Relaxed crystal structures

Ta4SiC2 (Cmcm), relaxed in PBEsol:
{"group": "Cmcm", "cell": {"a": 3.266, "b": 10.345, "c": 10.979}, "sites": [["Ta", "4a", 0, 0, 0], ["Ta", "4c", 0, 0.4239, 0.25], ["Ta", "8f", 0, 0.2673, 0.6104], ["Si", "4c", 0, 0.1073, 0.25], ["C", "8f", 0, 0.3636, 0.0621]]}
